Relaxed crystal structures

CsNi3Sn5 (P6/mmm), relaxed in r2SCAN:
{"group": "P6/mmm", "cell": {"a": 5.154, "c": 10.231}, "sites": [["Cs", "1a", 0, 0, 0], ["Ni", "3g", 0.5, 0, 0.5], ["Sn", "1b", 0, 0, 0.5], ["Sn", "4h", "1/3", "2/3", 0.2824]]}

Cs2Ni3Sn7 (P6/mmm), relaxed in r2SCAN:
{"group": "P6/mmm", "cell": {"a": 5.118, "c": 16.4}, "sites": [["Cs", "2e", 0, 0, 0.1858], ["Ni", "3g", 0.5, 0, 0.5], ["Sn", "1b", 0, 0, 0.5], ["Sn", "4h", "1/3", "2/3", 0.3635], ["Sn", "2c", "1/3", "2/3", 0]]}

CsNi3Sn4Ge (P6/mmm), relaxed in r2SCAN:
{"group": "P6/mmm", "cell": {"a": 4.996, "c": 10.395}, "sites": [["Cs", "1a", 0, 0, 0], ["Ni", "3g", 0.5, 0, 0.5], ["Ge", "1b", 0, 0, 0.5], ["Sn", "4h", "1/3", "2/3", 0.282]]}

CsNi3PbSn4 (P3m1), relaxed in r2SCAN:
{"group": "P3m1", "cell": {"a": 5.188, "c": 10.275}, "sites": [["Cs", "1a", 0, 0, 0], ["Ni", "3d", 0.5047, 0.4953, 0.4906], ["Sn", "1a", 0, 0, 0.4942], ["Sn", "1b", "1/3", "2/3", 0.2842], ["Sn", "1c", "2/3", "1/3", 0.2685], ["Sn", "1b", "1/3", "2/3", 0.6944], ["Pb", "1c", "2/3", "1/3", 0.7356]]}

Cs2Ni3Sn5Bi2 (P6/mmm), relaxed in r2SCAN:
{"group": "P6/mmm", "cell": {"a": 5.204, "c": 16.142}, "sites": [["Cs", "2e", 0, 0, 0.1827], ["Ni", "3g", 0.5, 0, 0.5], ["Sn", "1b", 0, 0, 0.5], ["Sn", "4h", "1/3", "2/3", 0.363], ["Bi", "2c", "1/3", "2/3", 0]]}

CsNi3Sn5 (R-3m), relaxed in r2SCAN:
{"group": "R-3m", "cell": {"a": 5.148, "c": 34.796}, "sites": [["Cs", "3a", 0, 0, 0], ["Ni", "9d", 0.5, 0, 0.5], ["Sn", "3b", 0, 0, 0.5], ["Sn", "6c", 0, 0, 0.1046], ["Sn", "6c", 0, 0, 0.2328]]}

CsNi3Sn5 (P4mm), relaxed in r2SCAN:
{"group": "P4mm", "cell": {"a": 4.856, "c": 10.093}, "sites": [["Cs", "1a", 0, 0, 0], ["Sn", "1b", 0.5, 0.5, 0.2372], ["Ni", "2c", 0.5, 0, 0.3474], ["Sn", "1a", 0, 0, 0.3879], ["Ni", "1b", 0.5, 0.5, 0.4913], ["Sn", "2c", 0.5, 0, 0.6025], ["Sn", "1b", 0.5, 0.5, 0.7767]]}
